Relaxed structures: Fm-3m CaO(100) on P21/c HfO2(10-1)

6 cells of CaO(100) on 2 of HfO2(10-1), with [011] along [101]; the film is strained by +1.7% and −1.1% in the plane and +0.1% along its normal. The learned potential PET-MAD placed the film on the substrate, for up to three pairs of terminations. DFT then relaxed up to 6 Å on each side of the interface, with the rest of the substrate held and the rest of the film rigid, and the same atoms of each slab alone.

The interface (48 Ca, 40 Hf and 128 O atoms), relaxed in r2SCAN+rVV10:
216
Lattice="0 6.7011 0 -10.3409 0 0 0 0 51.2" pbc="T T F"
O -5.58 5.865 6.543
O -0.41 5.865 6.543
Hf -5.343 0.942 7.48
Hf -0.172 0.942 7.48
O -6.394 2.889 7.45
O -1.224 2.889 7.45
O -9.11 2.549 7.664
O -3.94 2.549 7.664
Hf -10.25 4.399 7.858
Hf -5.08 4.399 7.858
O -9.373 6.367 8.502
O -4.202 6.367 8.502
O -6.844 0.722 8.71
O -1.673 0.722 8.71
Hf -7.598 2.687 9.149
Hf -2.427 2.687 9.149
O -6.49 4.677 9.353
O -1.319 4.677 9.353
O -9.009 4.205 9.691
O -3.838 4.205 9.691
Hf -7.963 6.146 9.903
Hf -2.792 6.146 9.903
O -8.628 1.393 10.431
O -3.457 1.393 10.431
O -6.049 2.514 10.624
O -0.878 2.514 10.624
Hf -5.387 4.398 11.267
Hf -0.217 4.398 11.267
O -6.411 6.389 11.42
O -1.241 6.389 11.42
O -9.086 5.922 11.688
O -3.916 5.922 11.688
Hf -10.132 1.22 11.795
Hf -4.962 1.22 11.795
O -9.493 3.136 12.459
O -4.323 3.136 12.459
O -6.908 4.235 12.622
O -1.737 4.235 12.622
Hf -7.542 6.173 13.256
Hf -2.371 6.173 13.256
O -6.504 1.446 13.397
O -1.334 1.446 13.397
O -9.007 0.967 13.659
O -3.837 0.967 13.659
Hf -7.97 2.941 13.799
Hf -2.799 2.941 13.799
O -8.604 4.879 14.434
O -3.433 4.879 14.434
O -6.018 5.977 14.597
O -0.848 5.977 14.597
Hf -5.385 1.214 15.231
Hf -0.214 1.214 15.231
O -6.422 3.188 15.371
O -1.252 3.188 15.371
O -9.089 2.709 15.634
O -3.919 2.709 15.634
Hf -10.127 4.683 15.774
Hf -4.956 4.683 15.774
O -9.493 6.621 16.408
O -4.323 6.621 16.408
O -6.908 1.018 16.571
O -1.737 1.018 16.571
Hf -7.542 2.956 17.205
Hf -2.371 2.956 17.205
O -6.504 4.93 17.346
O -1.334 4.93 17.346
O -9.007 4.452 17.608
O -3.837 4.452 17.608
Hf -7.97 6.426 17.748
Hf -2.799 6.426 17.748
O -8.604 1.662 18.383
O -3.433 1.662 18.383
O -6.018 2.761 18.545
O -0.848 2.761 18.545
Hf -5.385 4.698 19.18
Hf -0.214 4.698 19.18
O -6.422 6.673 19.32
O -1.252 6.673 19.32
O -9.089 6.194 19.582
O -3.919 6.194 19.582
Hf -10.127 1.467 19.723
Hf -4.956 1.467 19.723
O -9.493 3.404 20.357
O -4.323 3.404 20.357
O -6.908 4.503 20.52
O -1.737 4.503 20.52
Hf -7.542 6.422 21.193
Hf -2.406 6.427 21.17
O -6.485 1.672 21.328
O -1.32 1.702 21.322
O -3.833 1.245 21.547
O -9.019 1.227 21.559
Hf -7.955 3.201 21.652
Hf -2.825 3.222 21.719
O -8.687 5.108 22.262
O -3.531 5.109 22.251
O -6.148 6.245 22.695
O -1.06 6.321 22.742
Hf -0.208 1.502 23.14
Hf -5.323 1.463 23.178
O -6.414 3.431 23.239
O -1.273 3.393 23.331
O -9.054 2.963 23.504
O -3.889 3.011 23.582
Hf -10.167 4.938 23.712
Hf -4.918 4.957 23.812
O -4.055 0.131 24.077
O -9.303 0.173 24.114
O -6.553 1.329 24.785
O -1.143 1.456 25.039
Hf -7.614 3.254 24.95
Hf -2.379 3.255 25.306
O -1.184 5.158 25.298
O -8.997 4.719 25.421
O -6.511 5.015 25.416
Hf -2.584 0.017 25.518
Hf -7.972 6.657 25.526
O -3.721 4.827 25.565
O -3.55 1.784 25.919
O -8.49 1.894 26.116
O -1.846 3.322 27.376
Ca -0.123 4.941 27.415
Ca -0.028 1.753 27.479
O -8.691 6.523 27.551
O -2.225 6.604 27.563
Ca -3.95 4.925 27.862
Ca -3.923 1.601 28.009
Ca -7.107 4.887 28.038
Ca -7.153 1.679 28.071
O -5.516 3.259 28.15
O -5.526 6.64 28.122
O -8.909 3.411 28.181
O -0.3 1.573 30.212
Ca -1.988 6.625 30.228
O -3.68 1.626 30.342
Ca -8.96 3.299 30.348
Ca -1.954 3.293 30.265
O -3.691 4.934 30.272
O -0.326 4.999 30.322
Ca -8.939 6.613 30.314
O -7.218 1.584 30.373
Ca -5.451 3.287 30.402
O -7.185 4.981 30.38
Ca -5.465 6.624 30.374
Ca -7.182 1.607 32.708
Ca -3.735 1.607 32.708
Ca -0.288 1.607 32.708
O -8.905 3.283 32.708
O -5.458 3.283 32.708
O -2.011 3.283 32.708
Ca -7.182 4.958 32.708
Ca -3.735 4.958 32.708
Ca -0.288 4.958 32.708
O -8.905 6.633 32.708
O -5.458 6.633 32.708
O -2.011 6.633 32.708
O -7.182 1.607 35.107
O -3.735 1.607 35.107
O -0.288 1.607 35.107
Ca -8.905 3.283 35.107
Ca -5.458 3.283 35.107
Ca -2.011 3.283 35.107
O -7.182 4.958 35.107
O -3.735 4.958 35.107
O -0.288 4.958 35.107
Ca -8.905 6.633 35.107
Ca -5.458 6.633 35.107
Ca -2.011 6.633 35.107
Ca -7.182 1.607 37.506
Ca -3.735 1.607 37.506
Ca -0.288 1.607 37.506
O -8.905 3.283 37.506
O -5.458 3.283 37.506
O -2.011 3.283 37.506
Ca -7.182 4.958 37.506
Ca -3.735 4.958 37.506
Ca -0.288 4.958 37.506
O -8.905 6.633 37.506
O -5.458 6.633 37.506
O -2.011 6.633 37.506
O -7.182 1.607 39.904
O -3.735 1.607 39.904
O -0.288 1.607 39.904
Ca -8.905 3.283 39.904
Ca -5.458 3.283 39.904
Ca -2.011 3.283 39.904
O -7.182 4.958 39.904
O -3.735 4.958 39.904
O -0.288 4.958 39.904
Ca -8.905 6.633 39.904
Ca -5.458 6.633 39.904
Ca -2.011 6.633 39.904
Ca -7.181 1.607 42.292
Ca -3.734 1.607 42.292
Ca -0.287 1.607 42.292
O -8.906 3.283 42.282
O -5.459 3.283 42.282
O -2.012 3.283 42.282
Ca -7.181 4.957 42.292
Ca -3.734 4.957 42.292
Ca -0.287 4.957 42.292
O -8.906 6.633 42.282
O -5.459 6.633 42.282
O -2.012 6.633 42.282
O -7.182 1.605 44.623
O -3.735 1.605 44.623
O -0.288 1.605 44.623
O -7.182 4.955 44.623
O -3.735 4.955 44.623
O -0.288 4.955 44.623
Ca -8.904 3.28 44.653
Ca -5.457 3.28 44.653
Ca -2.01 3.28 44.653
Ca -8.904 6.631 44.653
Ca -5.457 6.631 44.653
Ca -2.01 6.631 44.653

The strained slab of Fm-3m CaO(100) alone (48 Ca and 48 O atoms), relaxed in r2SCAN+rVV10:
96
Lattice="0 6.7011 0 -10.3409 0 0 0 0 30.24" pbc="T T F"
Ca -7.181 1.604 6.783
Ca -3.734 1.604 6.783
Ca -0.287 1.604 6.783
O -8.905 3.279 6.804
O -5.458 3.279 6.804
O -2.011 3.279 6.804
Ca -7.181 4.954 6.783
Ca -3.734 4.954 6.783
Ca -0.287 4.954 6.783
O -8.905 6.63 6.804
O -5.458 6.63 6.804
O -2.011 6.63 6.804
O -7.181 1.604 9.129
O -3.734 1.604 9.129
O -0.287 1.604 9.129
Ca -8.905 3.279 9.139
Ca -5.458 3.279 9.139
Ca -2.011 3.279 9.139
O -7.181 4.955 9.129
O -3.734 4.955 9.129
O -0.287 4.955 9.129
Ca -8.905 6.63 9.139
Ca -5.458 6.63 9.139
Ca -2.011 6.63 9.139
Ca -7.181 1.605 11.522
Ca -3.734 1.605 11.522
Ca -0.287 1.605 11.522
O -8.905 3.28 11.522
O -5.458 3.28 11.522
O -2.011 3.28 11.522
Ca -7.181 4.955 11.522
Ca -3.734 4.955 11.522
Ca -0.287 4.955 11.522
O -8.905 6.631 11.522
O -5.458 6.631 11.522
O -2.011 6.631 11.522
O -7.181 1.605 13.921
O -3.734 1.605 13.921
O -0.287 1.605 13.921
Ca -8.905 3.28 13.921
Ca -5.458 3.28 13.921
Ca -2.011 3.28 13.921
O -7.181 4.955 13.921
O -3.734 4.955 13.921
O -0.287 4.955 13.921
Ca -8.905 6.631 13.921
Ca -5.458 6.631 13.921
Ca -2.011 6.631 13.921
Ca -7.181 1.605 16.32
Ca -3.734 1.605 16.32
Ca -0.287 1.605 16.32
O -8.905 3.28 16.32
O -5.458 3.28 16.32
O -2.011 3.28 16.32
Ca -7.181 4.955 16.32
Ca -3.734 4.955 16.32
Ca -0.287 4.955 16.32
O -8.905 6.631 16.32
O -5.458 6.631 16.32
O -2.011 6.631 16.32
O -7.181 1.605 18.719
O -3.734 1.605 18.719
O -0.287 1.605 18.719
Ca -8.905 3.28 18.719
Ca -5.458 3.28 18.719
Ca -2.011 3.28 18.719
O -7.181 4.955 18.719
O -3.734 4.955 18.719
O -0.287 4.955 18.719
Ca -8.905 6.631 18.719
Ca -5.458 6.631 18.719
Ca -2.011 6.631 18.719
Ca -7.18 1.604 21.106
Ca -3.734 1.604 21.106
Ca -0.287 1.604 21.106
O -8.906 3.28 21.097
O -5.459 3.28 21.097
O -2.012 3.28 21.097
Ca -7.18 4.955 21.106
Ca -3.734 4.955 21.106
Ca -0.287 4.955 21.106
O -8.906 6.631 21.097
O -5.459 6.631 21.097
O -2.012 6.631 21.097
O -7.182 1.602 23.437
O -3.735 1.602 23.437
O -0.288 1.602 23.437
O -7.182 4.953 23.437
O -3.735 4.953 23.437
O -0.288 4.953 23.437
Ca -8.904 3.277 23.468
Ca -5.457 3.277 23.468
Ca -2.01 3.277 23.468
Ca -8.904 6.628 23.468
Ca -5.457 6.628 23.468
Ca -2.01 6.628 23.468
